Relaxed structures: P63/mmc Re(0001) on Fm-3m Ag(111)

1 cell of Re(0001) on 1 of Ag(111), with [1-210] along [10-1]; the film is strained by +4.9% and +4.9% in the plane and −3.2% along its normal. The learned potential PET-MAD placed the film on the substrate, for up to three pairs of terminations. DFT then relaxed up to 6 Å on each side of the interface, with the rest of the substrate held and the rest of the film rigid, and the same atoms of each slab alone.

The interface (Ag5Re6), relaxed in r2SCAN+rVV10:
11
Lattice="2.8869 0 0 -1.4434 2.5001 0 0 0 35.84" pbc="T T F"
Ag 0.001 1.666 6.74
Ag 1.445 2.496 9.099
Ag 1.443 0.833 11.449
Ag 0.012 1.666 13.796
Ag -1.416 2.497 16.139
Re 1.467 0.835 18.502
Re 0.002 0.014 20.523
Re 1.454 0.844 22.792
Re -0.011 0.023 24.865
Re 1.433 0.859 27.073
Re -0.013 0.025 29.073

The strained slab of P63/mmc Re(0001) alone (Re6), relaxed in r2SCAN+rVV10:
6
Lattice="2.8869 0 0 -1.4434 2.5001 0 0 0 24" pbc="T T F"
Re 1.473 0.841 6.715
Re 0.017 0.015 8.719
Re 1.487 0.832 10.975
Re 0.011 0.017 13.054
Re 1.454 0.853 15.262
Re 0.009 0.019 17.261
